Relaxed crystal structures

Li2PdGe (Fm-3m), relaxed in r2SCAN:
{"group": "Fm-3m", "cell": {"a": 5.977}, "sites": [["Pd", "4a", 0, 0, 0], ["Li", "8c", 0.25, 0.25, 0.25], ["Ge", "4b", 0.5, 0.5, 0.5]]}

Li2RhGe (Fm-3m), relaxed in r2SCAN:
{"group": "Fm-3m", "cell": {"a": 5.845}, "sites": [["Rh", "4a", 0, 0, 0], ["Li", "8c", 0.25, 0.25, 0.25], ["Ge", "4b", 0.5, 0.5, 0.5]]}

LiIr2Ge (Fm-3m), relaxed in r2SCAN:
{"group": "Fm-3m", "cell": {"a": 5.886}, "sites": [["Li", "4a", 0, 0, 0], ["Ir", "8c", 0.25, 0.25, 0.25], ["Ge", "4b", 0.5, 0.5, 0.5]]}

Li2CuGe (Fm-3m), relaxed in r2SCAN:
{"group": "Fm-3m", "cell": {"a": 5.941}, "sites": [["Cu", "4a", 0, 0, 0], ["Li", "8c", 0.25, 0.25, 0.25], ["Ge", "4b", 0.5, 0.5, 0.5]]}
